Relaxed structures from a DFT study of Cd on Al's site in InAl7N8 (Cm)

They can include metastable forms and reference structures, such as a clean host or a free molecule. Learned potentials proposed many of the starting structures, and made any amorphous part.

A periodic cell (Al27CdIn4N32, atomic moments summing to 0.7 μB), relaxed in r2SCAN:
64
Lattice="-5.0701 6.3149 5.4776 5.0701 6.3149 -5.4776 -5.1002 6.3149 -5.4806" pbc="T T T"
Al -0.039 10.989 -8.181
N -0.746 9.426 -7.449
Al -2.623 9.463 -7.318
Al -2.545 12.589 -7.275
Al -2.724 15.81 -7.292
N -0.688 12.39 -7.148
In -5.073 6.315 -5.479
N -2.97 6.325 -5.472
Al -0.027 6.313 -5.463
N 1.906 6.3 -5.459
N -3.164 9.47 -5.458
In -0.029 9.508 -5.501
N 2.068 9.502 -5.483
N -3.007 12.628 -5.44
Al -0.042 12.584 -5.406
Al -5.119 15.794 -5.416
N -3.183 15.792 -5.422
N -0.609 7.786 -4.495
Al -2.481 7.899 -4.536
Al 2.454 7.908 -4.545
N -5.757 10.95 -4.481
Al -2.557 11.049 -4.512
Al -2.552 14.205 -4.521
N -5.765 14.324 -4.464
N -5.756 17.269 -4.455
N -0.692 11.143 -4.413
Al -5.095 11.094 -2.753
N -3.188 4.723 -2.717
Al -0.008 4.744 -2.742
N 1.886 4.733 -2.725
Cd -5.064 7.864 -2.686
N -2.896 7.916 -2.714
Al -0.034 7.87 -2.724
N 1.901 7.867 -2.703
N -3.189 11.03 -2.7
Al -0.018 11.078 -2.702
Al -5.098 14.219 -2.73
N -3.186 14.226 -2.712
N -0.676 6.286 -1.962
N -0.592 3.168 -1.851
N -5.941 9.703 -1.881
N -0.724 12.641 -1.95
Al -2.511 3.163 -1.827
Al -2.555 6.302 -1.824
Al -2.439 9.486 -1.818
N -0.525 9.489 -1.785
Al -7.593 12.639 -1.834
N -5.673 12.65 -1.826
Al -2.61 12.635 -1.821
Al -0.011 3.206 -0.02
N -3.153 6.318 0.024
In 0.002 6.332 -0.007
In -5.065 9.464 0
N -2.96 9.476 0.002
N -0.77 1.74 0.797
Al -2.54 4.741 0.953
N -5.74 7.777 1.006
Al -2.539 7.893 0.95
Al -7.621 11.058 0.957
Al -2.535 11.054 0.958
N -5.742 11.165 0.997
N -3.195 4.782 2.755
Al -5.093 7.881 2.752
N -3.185 7.875 2.756

A periodic cell (Al27CdIn4N32, charge +2, atomic moments summing to 0.7 μB), relaxed in r2SCAN:
64
Lattice="-5.0701 6.3149 5.4776 5.0701 6.3149 -5.4776 -5.1002 6.3149 -5.4806" pbc="T T T"
Al -0.073 11.037 -8.214
N -0.759 9.451 -7.495
Al -2.633 9.5 -7.434
Al 2.534 9.43 -7.33
Al -2.571 12.572 -7.251
Al -2.715 15.825 -7.263
N -0.696 12.463 -7.199
N -3.14 9.525 -5.587
In -0.049 9.597 -5.563
N 2.086 9.424 -5.478
In -5.148 6.471 -5.422
N -3.046 12.626 -5.441
Al -0.082 12.623 -5.429
Al -5.141 15.815 -5.411
N -3.23 15.786 -5.426
Al -2.411 7.902 -4.979
Al 1.981 7.838 -4.551
N -0.591 7.799 -4.534
N -5.761 10.869 -4.501
Al -2.569 11.065 -4.517
Al -2.585 14.209 -4.53
N -5.805 14.333 -4.482
N -5.784 17.325 -4.491
N -0.714 11.167 -4.422
N -3.366 7.959 -3.378
Cd -5.628 7.896 -3.142
Al -0.063 4.758 -2.782
Al -5.13 14.217 -2.755
N -3.22 4.701 -2.71
N 1.83 4.778 -2.735
Al -0.115 7.882 -2.692
N 1.839 7.859 -2.691
Al -5.134 11.035 -2.736
N -3.213 11.02 -2.705
Al -0.051 11.093 -2.702
N -3.223 14.218 -2.726
N -3.029 7.903 -2.194
N -0.76 6.298 -1.956
N -0.62 3.159 -1.855
N -5.95 9.63 -1.92
Al -7.632 12.592 -1.924
N -5.711 12.638 -1.879
Al -2.644 12.651 -1.85
N -0.756 12.658 -1.913
N -0.597 9.492 -1.791
Al -2.59 6.096 -1.651
Al -2.452 9.679 -1.638
Al 0.069 3.281 -0.127
In -5.122 9.438 -0.05
N -8.082 12.597 -0.102
In -0.032 6.333 0.016
Al -5.182 12.551 -0.049
N -3.24 12.583 -0.019
N -3.179 6.247 0.107
N -3.009 9.509 0.095
Al -7.665 11.051 0.936
Al -2.554 4.667 0.993
N -5.778 7.778 1.006
Al -2.575 7.887 0.96
N -5.8 11.15 0.982
Al -2.569 11.086 0.984
N -3.243 4.731 2.741
Al -5.117 7.872 2.732
N -3.213 7.872 2.748

A periodic cell (Al55CdIn8N64, charge -1), relaxed in r2SCAN:
128
Lattice="-10.1702 -6.3149 -0.003 10.1702 -6.3149 0.003 0.0301 -6.3149 10.9582" pbc="T T T"
Al -0.029 -9.479 0.035
N 1.92 -9.475 0.019
In -10.156 -6.315 0.003
N -8.041 -6.315 0.002
Al -5.095 -6.315 0.027
N -3.15 -6.315 0.018
Al 5.051 -6.315 0.038
N 7.007 -6.315 0.026
Al -0.029 -3.151 0.035
N 1.92 -3.155 0.02
Al -2.542 -11.02 0.935
Al 2.568 -11.046 0.947
Al -7.602 -7.899 0.944
Al 2.525 -7.892 0.945
Al 7.629 -7.925 0.938
Al 2.525 -4.739 0.946
N -0.654 -10.94 1.02
N -0.66 -8.011 1.016
Al -2.544 -7.894 0.954
N -5.725 -7.784 1
N 4.386 -7.78 0.993
N 4.386 -4.85 0.993
N -5.726 -4.845 1
Al -2.543 -4.736 0.954
N -0.66 -4.619 1.016
N -0.654 -1.69 1.02
N -3.283 -10.84 2.62
N 6.888 -8.105 2.622
N 1.95 -11.003 2.741
N -8.221 -7.942 2.738
Al 5.051 -7.908 2.732
Al 5.05 -4.722 2.732
Al 5.069 -11.075 2.76
Al 0.042 -11.027 2.754
Al -10.128 -7.917 2.751
Al -5.101 -7.87 2.757
Al -0.012 -7.912 2.758
N 1.902 -7.908 2.763
N -3.182 -7.84 2.761
N -3.182 -4.79 2.761
Al -0.012 -4.718 2.759
N 1.903 -4.723 2.763
N -0.706 -9.475 3.517
N -5.821 -6.315 3.518
N 4.385 -6.315 3.507
N -0.706 -3.155 3.517
Cd -2.467 -12.63 3.611
Al 7.562 -9.503 3.631
Al -2.608 -9.442 3.629
Al 2.495 -6.315 3.647
N -0.253 -12.63 3.683
Al 2.437 -12.63 3.652
Al -7.576 -9.475 3.654
N -5.678 -9.459 3.674
Al 2.594 -9.47 3.657
N 4.492 -9.485 3.677
Al -2.498 -6.315 3.654
N -0.574 -6.315 3.666
Al 0.049 -12.63 5.535
N 1.997 -12.63 5.545
N -8.048 -9.471 5.485
Al -5.088 -9.476 5.511
N -3.135 -9.469 5.501
In 0.01 -9.476 5.473
N 2.122 -9.474 5.488
Al 5.082 -9.468 5.514
N 7.035 -9.475 5.504
In 10.18 -9.469 5.476
In -5.078 -6.315 5.463
N -2.958 -6.315 5.484
Al -0.01 -6.315 5.513
N 1.941 -6.315 5.502
In 5.098 -6.315 5.473
N -3.018 -12.629 5.729
Al 2.58 -14.216 6.443
Al 7.643 -11.054 6.433
Al -7.61 -11.047 6.431
Al 2.58 -11.044 6.443
Al -2.527 -7.891 6.43
Al 2.56 -7.898 6.434
Al -2.52 -14.215 6.471
N -0.631 -14.095 6.498
N -0.632 -11.164 6.498
Al -2.52 -11.043 6.471
N -5.743 -10.93 6.493
N 4.455 -10.935 6.497
N -5.716 -8.009 6.494
N 4.427 -8.015 6.497
N -0.646 -7.778 6.493
N -0.646 -4.852 6.494
Al 0.013 -14.194 8.234
N 1.928 -14.195 8.248
N -8.249 -11.073 8.24
Al 0.012 -11.065 8.234
N 1.928 -11.065 8.248
Al -5.074 -11.026 8.229
Al 5.098 -11.033 8.237
N 7.014 -11.038 8.244
Al -5.072 -7.912 8.234
N -3.156 -7.907 8.241
Al 0.009 -7.872 8.234
N 1.922 -7.873 8.243
Al 5.096 -7.918 8.232
Al 0.009 -4.757 8.234
N -3.163 -14.248 8.27
N -3.163 -11.012 8.27
N -0.692 -12.63 8.992
N -5.78 -9.469 9.002
N 4.39 -9.476 9.006
N -0.691 -6.315 9.007
Al -2.471 -15.789 9.125
N -0.55 -15.792 9.139
Al 2.504 -15.791 9.133
Al -7.554 -12.63 9.128
N -5.633 -12.63 9.134
Al -2.585 -12.63 9.122
Al 2.604 -12.63 9.134
N 4.524 -12.63 9.14
Al 7.588 -12.63 9.139
Al -2.471 -9.47 9.125
N -0.55 -9.467 9.139
Al 2.505 -9.47 9.133
N -2.924 -15.77 10.929
N -2.925 -9.491 10.929
In 0.008 -12.63 10.952
N 2.116 -12.63 10.957
In -5.032 -9.459 10.952
In 5.138 -9.486 10.955

A periodic cell (Al27CdIn4N32, charge -1), relaxed in HSE06:
64
Lattice="-5.0701 6.3149 5.4776 5.0701 6.3149 -5.4776 -5.1002 6.3149 -5.4806" pbc="T T T"
Al 0.009 11.027 -8.203
N -0.738 9.482 -7.436
Al -2.639 9.451 -7.324
Cd -2.5 12.63 -7.332
N -0.295 12.63 -7.274
Al -2.639 15.81 -7.324
N -3.007 6.316 -5.476
In 5.058 6.315 -5.479
N -3.175 9.478 -5.457
In -0.004 9.479 -5.488
N 2.098 9.506 -5.496
N -3.174 15.783 -5.457
Al -0.036 6.316 -5.445
N 1.915 6.315 -5.448
Al -5.125 9.475 -5.441
Al -5.125 15.786 -5.441
N -3.06 12.63 -5.225
N -0.693 7.788 -4.503
Al -2.556 7.896 -4.547
Al 2.523 7.931 -4.542
N -5.756 8.003 -4.462
N -5.758 10.935 -4.46
Al -2.556 11.046 -4.479
N -0.662 11.157 -4.458
Al -2.556 14.215 -4.479
N -5.758 14.326 -4.46
N -5.756 17.258 -4.462
N 1.788 4.539 -2.85
Al -0.056 4.727 -2.75
Al -0.056 7.904 -2.75
N 1.788 8.092 -2.85
N -3.149 4.696 -2.742
Al -5.061 7.919 -2.725
N -3.149 7.935 -2.742
Al -5.106 11.028 -2.721
N -3.196 11.015 -2.673
Al -0.018 11.072 -2.714
Al -5.106 14.233 -2.721
N -3.196 14.246 -2.673
N -0.724 6.315 -1.973
N -5.808 9.464 -1.958
N -0.73 12.63 -1.954
N -0.6 3.14 -1.803
Al -2.5 3.163 -1.824
Al -2.647 6.315 -1.833
Al -2.5 9.468 -1.824
N -0.6 9.491 -1.803
Al -7.59 12.63 -1.821
N -5.667 12.63 -1.82
Al -2.621 12.63 -1.823
In -0.013 6.316 -0.009
N -2.972 9.44 -0.018
In -5.074 9.467 -0.01
Al -5.057 6.316 0.06
N -3.108 6.315 0.056
Al -7.626 11.049 0.93
Al -2.547 11.014 0.935
Al -2.528 4.736 0.968
N -5.732 7.789 1.019
Al -2.528 7.895 0.968
N -5.763 11.158 0.974
N -3.174 4.787 2.774
N -3.174 7.844 2.774
Al -5.088 7.874 2.764

A periodic cell (Al27CdIn4N32, charge +1, net moment 2 μB), relaxed in HSE06:
64
Lattice="-5.0701 6.3149 5.4776 5.0701 6.3149 -5.4776 -5.1002 6.3149 -5.4806" pbc="T T T"
Al 0.001 11.003 -8.219
N -0.739 9.48 -7.436
Al -2.618 9.437 -7.293
Cd -2.532 12.63 -7.295
N -0.356 12.631 -7.252
Al -2.618 15.824 -7.293
Al -0.039 6.316 -5.452
N 1.912 6.315 -5.456
N -3.172 9.477 -5.453
In 0.002 9.475 -5.488
N 2.105 9.504 -5.486
N -3.171 15.785 -5.453
Al -5.121 9.471 -5.446
Al -5.12 15.789 -5.446
N -3.02 12.63 -5.215
Al 2.538 7.918 -4.587
N -0.698 7.787 -4.506
Al -2.563 7.884 -4.548
N -5.758 8 -4.466
N -5.738 10.939 -4.467
Al -2.54 11.004 -4.452
N -0.662 11.155 -4.46
N -5.739 14.321 -4.467
Al -2.541 14.257 -4.452
N -5.757 17.261 -4.466
N 1.783 4.56 -2.858
N 1.782 8.071 -2.858
Al -0.103 4.728 -2.76
Al -0.103 7.903 -2.76
N -3.165 4.715 -2.732
Al -5.069 7.943 -2.741
N -3.164 7.915 -2.732
Al -5.104 11.034 -2.716
N -3.195 11.011 -2.673
Al -0.027 11.071 -2.713
Al -5.104 14.226 -2.717
N -3.195 14.251 -2.673
N -0.714 6.315 -1.972
N -5.809 9.466 -1.958
N -0.731 12.63 -1.96
N -0.596 3.149 -1.808
Al -2.506 3.168 -1.82
Al -2.627 6.315 -1.827
Al -2.507 9.462 -1.82
N -0.596 9.482 -1.808
Al -7.58 12.63 -1.824
N -5.667 12.63 -1.822
Al -2.618 12.631 -1.83
In -0.028 6.316 -0.014
N -2.964 9.442 -0.009
In -5.067 9.471 -0.011
N -8.072 12.63 -0.011
Al -5.039 6.316 0.101
N -3.104 6.315 0.05
Al -2.532 11.028 0.891
Al -7.633 11.062 0.93
Al -2.522 4.735 0.964
N -5.732 7.792 1.017
Al -2.522 7.896 0.963
N -5.768 11.159 0.971
N -3.177 4.769 2.764
Al -5.096 7.875 2.765
N -3.177 7.862 2.763
In -5.072 6.316 5.467

A periodic cell (Al27CdIn4N32, charge +3, net moment 2 μB), relaxed in HSE06:
64
Lattice="-5.0701 6.3149 5.4776 5.0701 6.3149 -5.4776 -5.1002 6.3149 -5.4806" pbc="T T T"
Al 0.023 10.811 -8.38
N -0.392 12.629 -7.775
N -0.766 9.468 -7.427
Al -2.653 9.441 -7.315
Cd -2.929 12.629 -7.286
Al -2.654 15.818 -7.315
N -0.825 12.633 -6.626
N -3.053 6.315 -5.473
In -0.025 9.498 -5.485
N 2.056 9.516 -5.451
Al -0.058 6.314 -5.431
N 1.885 6.315 -5.426
In 5.022 6.315 -5.449
N -3.207 9.467 -5.447
N -3.207 15.792 -5.447
Al -2.567 7.844 -4.553
N -0.72 7.801 -4.509
Al 2.484 7.922 -4.538
N -5.805 8.049 -4.541
N -5.805 17.21 -4.541
N -5.745 10.943 -4.434
N -5.745 14.316 -4.434
Al -2.515 10.726 -4.294
N -0.74 11.112 -4.338
Al -2.515 14.533 -4.294
Al -5.047 8.133 -2.902
N 1.755 4.529 -2.821
Al -0.105 4.695 -2.773
Al -0.105 7.934 -2.773
N 1.754 8.1 -2.821
N -3.189 4.695 -2.731
N -3.19 7.934 -2.732
Al -5.15 11.066 -2.669
Al -5.15 14.193 -2.67
N -3.243 11.023 -2.646
Al -0.043 11.04 -2.598
N -3.243 14.236 -2.645
N -0.74 6.315 -1.991
N -5.836 9.476 -1.949
N -0.75 12.63 -1.926
Al -2.533 3.183 -1.752
N -0.65 3.177 -1.784
Al -2.675 6.315 -1.84
Al -2.534 9.446 -1.753
N -0.65 9.453 -1.784
Al -7.625 12.63 -1.802
N -5.708 12.63 -1.792
Al -2.626 12.629 -1.777
Al -0.059 3.187 0.004
In -0.243 6.315 -0.005
In -5.095 9.447 -0.008
N -3.014 9.428 0.027
Al -0.059 9.443 0.004
N -3.15 6.314 0.078
Al -5.015 6.315 0.505
Al -2.586 11.023 0.939
Al -7.638 11.1 0.925
Al -2.558 4.709 1.018
Al -2.558 7.92 1.018
N -5.791 11.143 0.969
N -5.81 7.833 1.14
N -3.209 4.783 2.797
N -3.209 7.847 2.797
Al -5.113 7.904 2.879

A periodic cell (Al27CdIn4N32, net moment 1 μB), relaxed in HSE06:
64
Lattice="-5.0701 6.3149 5.4776 5.0701 6.3149 -5.4776 -5.1002 6.3149 -5.4806" pbc="T T T"
Al -0.011 11 -8.214
N -0.74 9.472 -7.435
Al -2.639 9.446 -7.325
Cd -2.558 12.63 -7.343
N -0.348 12.63 -7.25
Al -2.639 15.815 -7.326
N -3.007 6.315 -5.481
N 1.915 6.316 -5.451
N -3.173 9.475 -5.457
In 0.003 9.469 -5.489
N 2.106 9.506 -5.494
N -3.173 15.785 -5.457
Al -0.038 6.316 -5.445
Al -5.124 9.471 -5.447
Al -5.124 15.789 -5.447
N -3.022 12.63 -5.211
N -0.7 7.787 -4.499
Al -2.564 7.888 -4.549
Al 2.521 7.928 -4.547
N -5.76 8.003 -4.466
N -5.741 10.943 -4.47
Al -2.537 11.006 -4.463
N -0.655 11.151 -4.457
N -5.742 14.318 -4.47
Al -2.537 14.255 -4.463
N -5.76 17.258 -4.466
N 1.798 4.551 -2.841
Al -0.055 4.72 -2.759
Al -0.055 7.91 -2.758
N 1.798 8.081 -2.841
N -3.172 4.715 -2.733
Al -5.08 7.946 -2.736
N -3.171 7.916 -2.733
Al -5.105 11.036 -2.719
N -3.195 11.013 -2.679
Al -0.014 11.07 -2.708
Al -5.105 14.225 -2.719
N -3.195 14.248 -2.679
N -0.715 6.315 -1.983
N -5.81 9.474 -1.958
N -0.729 12.631 -1.958
N -0.601 3.147 -1.807
Al -2.504 3.168 -1.821
Al -2.623 6.315 -1.83
Al -2.503 9.463 -1.821
N -0.6 9.484 -1.807
Al -7.587 12.631 -1.825
N -5.666 12.63 -1.819
Al -2.617 12.63 -1.823
N -3.107 6.315 0.049
In -0.018 6.316 -0.028
N -2.964 9.44 -0.016
In -5.067 9.477 -0.011
In -0.011 12.63 -0.007
Al -5.045 6.316 0.1
Al -2.55 11.018 0.931
Al -7.634 11.057 0.929
Al -2.526 4.734 0.97
N -5.726 7.795 1.02
Al -2.527 7.897 0.97
N -5.77 11.159 0.978
N -3.171 4.786 2.772
N -3.171 7.845 2.772
Al -5.084 7.876 2.769

A periodic cell (Al27CdIn4N32, charge +2, net moment 1 μB), relaxed in HSE06:
64
Lattice="-5.0701 6.3149 5.4776 5.0701 6.3149 -5.4776 -5.1002 6.3149 -5.4806" pbc="T T T"
Al 0.027 11.02 -8.195
Cd -2.269 12.963 -7.491
N -0.752 9.495 -7.427
N -0.22 12.641 -7.269
Al -2.602 9.347 -7.139
N -3.329 11.722 -6.064
N 1.926 6.349 -5.493
In -5.043 6.361 -5.488
In 0.003 9.48 -5.47
N 2.091 9.537 -5.497
Al -5.104 15.81 -5.461
N -3.156 15.818 -5.478
Al -0.026 6.317 -5.445
N -3.189 9.235 -5.356
Al -5.124 9.44 -5.419
Al 2.521 7.976 -4.573
Al -2.505 7.78 -4.48
N -0.655 7.776 -4.497
Al -2.558 10.811 -4.547
N -5.745 10.94 -4.473
N -0.72 11.174 -4.48
N -5.703 14.348 -4.467
N -5.748 17.29 -4.458
N -5.779 7.987 -4.442
Al -2.481 14.531 -4.358
N 1.751 8.171 -2.88
N -3.188 11.051 -2.76
N -3.135 4.692 -2.744
N -3.136 7.941 -2.71
Al -0.087 7.933 -2.739
Al -5.006 7.964 -2.744
Al -5.106 11.053 -2.738
Al -0.03 11.098 -2.73
Al -5.122 14.241 -2.707
N -3.207 14.251 -2.707
Al -0.177 4.791 -2.612
N -0.812 6.388 -1.957
N -5.797 9.487 -1.963
Al -2.492 9.479 -1.862
Al -7.698 9.572 -1.883
Al -2.594 12.648 -1.895
N -0.716 12.649 -1.947
N -0.615 3.128 -1.799
Al -2.504 3.186 -1.792
N 1.618 4.736 -1.811
Al -2.702 6.338 -1.797
N -0.604 9.533 -1.797
Al -7.578 12.644 -1.833
N -5.658 12.642 -1.82
In -0.087 6.339 -0.028
In -5.066 9.471 -0.026
N -2.966 9.476 -0.009
N -8.025 12.578 -0.004
Al -5.034 6.303 0.072
N -3.111 6.349 0.092
Al -2.402 11.093 0.585
Al -2.52 4.759 0.969
N -5.79 7.775 0.995
Al -2.5 7.922 0.977
Al -7.56 11.08 0.958
N -5.657 11.148 1.051
N -3.185 4.831 2.752
Al -5.086 7.883 2.767
N -3.174 7.911 2.763

A periodic cell (Al27CdIn4N32, net moment 1 μB), relaxed in DD-RSH-CAM:
64
Lattice="-5.0701 6.3149 5.4776 5.0701 6.3149 -5.4776 -5.1002 6.3149 -5.4806" pbc="T T T"
Al -0.004 10.991 -8.216
N -0.739 9.47 -7.438
Cd -2.57 12.63 -7.355
Al -2.637 9.438 -7.326
Al -2.637 15.823 -7.326
N -0.336 12.63 -7.246
N -3.011 6.315 -5.481
In 5.055 6.316 -5.478
N -3.172 9.475 -5.454
In -0.002 9.474 -5.489
N 2.101 9.509 -5.495
N -3.172 15.786 -5.454
Al -0.044 6.315 -5.443
N 1.912 6.315 -5.449
Al -5.126 9.476 -5.444
Al -5.126 15.785 -5.444
N -3.026 12.63 -5.206
Al 2.523 7.935 -4.553
N -0.699 7.788 -4.499
Al -2.56 7.884 -4.55
N -5.76 8.006 -4.463
N -5.746 10.943 -4.467
Al -2.534 11.006 -4.461
N -0.656 11.15 -4.453
N -5.746 14.317 -4.467
Al -2.533 14.255 -4.461
N -5.759 17.254 -4.463
N 1.794 4.529 -2.854
N 1.794 8.102 -2.854
Al -0.053 4.716 -2.761
Al -0.053 7.915 -2.761
N -3.169 4.716 -2.733
N -3.169 7.916 -2.732
Al -5.074 7.956 -2.739
Al -5.106 11.037 -2.721
N -3.194 11.014 -2.679
Al -0.015 11.072 -2.708
Al -5.106 14.224 -2.721
N -3.194 14.247 -2.679
N -0.702 6.316 -1.986
N -5.809 9.476 -1.96
N -0.729 12.63 -1.955
N -0.601 3.144 -1.806
Al -2.502 3.167 -1.818
Al -2.609 6.316 -1.834
Al -2.502 9.464 -1.818
N -0.601 9.487 -1.806
Al -7.589 12.63 -1.823
N -5.667 12.63 -1.82
Al -2.616 12.631 -1.821
N -3.11 6.316 0.044
In -0.028 6.315 -0.022
N -2.969 9.437 -0.018
In -5.072 9.472 -0.011
Al -5.048 6.315 0.109
Al -2.547 11.011 0.925
Al -7.63 11.062 0.928
Al -2.527 4.734 0.968
N -5.726 7.795 1.025
Al -2.527 7.897 0.968
N -5.769 11.158 0.979
N -3.172 4.789 2.77
N -3.172 7.842 2.77
Al -5.085 7.874 2.77

A periodic cell (Al27CdIn4N32, charge -1), relaxed in DD-RSH-CAM:
64
Lattice="-5.0701 6.3149 5.4776 5.0701 6.3149 -5.4776 -5.1002 6.3149 -5.4806" pbc="T T T"
Al 0.009 11.03 -8.202
N -0.736 9.482 -7.438
Al -2.638 9.454 -7.33
Cd -2.507 12.63 -7.331
N -0.301 12.631 -7.272
Al -2.638 15.806 -7.33
N -3.004 6.315 -5.478
N 1.921 6.315 -5.45
In 5.057 6.315 -5.478
N -3.171 9.478 -5.46
In -0.002 9.479 -5.485
N 2.102 9.506 -5.496
N -3.171 15.783 -5.459
Al -0.033 6.315 -5.444
Al -5.125 9.474 -5.439
Al -5.125 15.786 -5.439
N -3.061 12.631 -5.226
N -0.696 7.784 -4.503
Al -2.556 7.895 -4.548
Al 2.521 7.935 -4.54
N -5.758 8.005 -4.46
N -5.761 10.929 -4.458
Al -2.557 11.051 -4.48
N -0.664 11.16 -4.459
Al -2.558 14.21 -4.48
N -5.761 14.331 -4.458
N -5.758 17.256 -4.46
N 1.785 4.54 -2.85
N 1.785 8.091 -2.85
Al -0.057 4.727 -2.753
Al -0.057 7.905 -2.754
N -3.149 4.696 -2.743
Al -5.061 7.916 -2.725
N -3.148 7.936 -2.744
Al -5.104 11.028 -2.722
N -3.194 11.013 -2.674
Al -0.017 11.071 -2.718
Al -5.104 14.233 -2.722
N -3.194 14.248 -2.673
N -0.727 6.316 -1.976
N -5.806 9.464 -1.961
N -0.729 12.63 -1.959
N -0.601 3.139 -1.803
Al -2.499 3.164 -1.823
Al -2.653 6.316 -1.832
Al -2.499 9.467 -1.822
N -0.601 9.492 -1.802
Al -7.588 12.631 -1.823
N -5.667 12.63 -1.819
Al -2.619 12.63 -1.828
In -0.017 6.316 -0.003
N -2.968 9.44 -0.019
In -5.072 9.468 -0.008
Al -5.052 6.315 0.06
N -3.101 6.315 0.061
Al -2.549 11.011 0.938
Al -7.626 11.051 0.931
Al -2.529 4.733 0.973
N -5.734 7.786 1.019
Al -2.528 7.898 0.972
N -5.766 11.162 0.975
N -3.173 4.786 2.78
N -3.173 7.845 2.779
Al -5.087 7.874 2.76

A periodic cell (Al27CdIn4N32, net moment 1 μB), relaxed in DD-RSH-CAM:
64
Lattice="-5.0701 6.3149 5.4776 5.0701 6.3149 -5.4776 -5.1002 6.3149 -5.4806" pbc="T T T"
Al 0.001 10.967 -8.235
N -0.745 9.473 -7.434
Al -2.643 9.435 -7.325
Cd -2.61 12.631 -7.343
N -0.291 12.631 -7.264
Al -2.642 15.827 -7.325
N -3.011 6.316 -5.479
N -3.177 9.478 -5.454
In -0.008 9.473 -5.485
N 2.093 9.51 -5.5
In -5.106 12.631 -5.471
N -3.177 15.783 -5.454
Al -0.046 6.316 -5.442
N 1.91 6.316 -5.444
Al -5.131 9.48 -5.446
Al -5.131 15.782 -5.446
N -3.022 12.631 -5.233
Al -2.562 7.889 -4.552
Al 2.519 7.939 -4.558
N -0.701 7.787 -4.494
N -5.763 8.006 -4.47
N -5.76 10.935 -4.459
Al -2.549 11.033 -4.47
Al -2.549 14.228 -4.47
N -5.76 14.326 -4.459
N -5.764 17.255 -4.47
N -0.662 11.15 -4.449
N 1.799 4.527 -2.858
N 1.799 8.105 -2.858
Al -0.054 4.717 -2.757
Al -0.054 7.915 -2.757
Al -5.069 7.979 -2.758
N -3.17 4.721 -2.731
N -3.17 7.911 -2.731
Al -5.112 11.037 -2.718
N -3.202 11.013 -2.677
Al -0.023 11.071 -2.705
Al -5.112 14.225 -2.718
N -3.202 14.248 -2.677
N -0.692 6.316 -1.971
N -5.815 9.473 -1.957
N -0.738 12.631 -1.957
N -0.606 3.148 -1.807
Al -2.507 3.163 -1.821
Al -2.592 6.316 -1.831
Al -2.507 9.469 -1.821
N -0.606 9.483 -1.807
Al -7.596 12.631 -1.824
N -5.674 12.631 -1.817
Al -2.625 12.631 -1.821
N -3.124 6.316 0.039
N -2.977 9.436 -0.022
In -5.078 9.474 -0.007
In -0.015 12.631 -0.008
Al -5.058 6.316 0.129
Al -2.551 11.008 0.92
Al -7.632 11.057 0.925
Al -2.532 4.732 0.968
N -5.732 7.797 1.028
Al -2.532 7.9 0.968
N -5.771 11.16 0.983
N -3.181 4.79 2.77
N -3.181 7.841 2.77
Al -5.093 7.876 2.772

A periodic cell (Al27CdIn4N32, charge +1, net moment 2 μB), relaxed in DD-RSH-CAM:
64
Lattice="-5.0701 6.3149 5.4776 5.0701 6.3149 -5.4776 -5.1002 6.3149 -5.4806" pbc="T T T"
Al 0.004 10.97 -8.238
N -0.744 9.476 -7.437
Al -2.633 9.42 -7.326
Cd -2.589 12.522 -7.284
N -0.31 12.634 -7.263
N -3 6.319 -5.485
N 1.915 6.315 -5.452
N -3.17 9.487 -5.462
In -0.011 9.479 -5.489
N 2.095 9.499 -5.483
Al -0.044 6.316 -5.447
Al -5.121 9.482 -5.447
Al -5.126 15.783 -5.444
N -3.171 15.794 -5.446
N -3.027 12.657 -5.231
Al -2.561 7.892 -4.559
Al 2.552 7.915 -4.615
N -0.696 7.79 -4.498
N -5.754 8 -4.468
N -5.753 10.934 -4.459
Al -2.538 11.031 -4.466
N -0.659 11.155 -4.455
N -5.755 14.329 -4.459
Al -2.537 14.255 -4.457
N -5.755 17.257 -4.474
N 1.797 4.53 -2.883
N 1.778 8.133 -2.868
Al -0.07 4.713 -2.764
Al -5.058 7.976 -2.755
N -3.168 4.722 -2.724
N -3.16 7.911 -2.733
Al -0.133 7.902 -2.749
Al -5.106 11.04 -2.719
N -3.198 11.02 -2.684
Al -0.027 11.069 -2.709
Al -5.107 14.227 -2.719
N -3.196 14.252 -2.675
N -0.687 6.307 -1.965
N -0.732 12.627 -1.957
N -5.805 9.471 -1.95
N -0.599 3.148 -1.806
Al -2.505 3.165 -1.817
Al -2.597 6.312 -1.825
Al -7.674 9.547 -1.789
Al -2.51 9.473 -1.823
N -0.603 9.479 -1.811
Al -7.585 12.633 -1.825
N -5.669 12.631 -1.819
Al -2.618 12.633 -1.831
N -3.113 6.311 0.042
In -0.03 6.319 0.018
N -2.968 9.438 -0.024
In -5.065 9.474 0.001
Al -5.039 6.322 0.136
Al -2.534 11.01 0.894
Al -7.628 11.07 0.935
Al -2.525 4.726 0.97
N -5.728 7.8 1.027
Al -2.526 7.901 0.964
N -5.768 11.162 0.98
N -3.18 4.766 2.77
N -3.18 7.84 2.762
Al -5.092 7.871 2.771
In -5.068 6.312 5.466
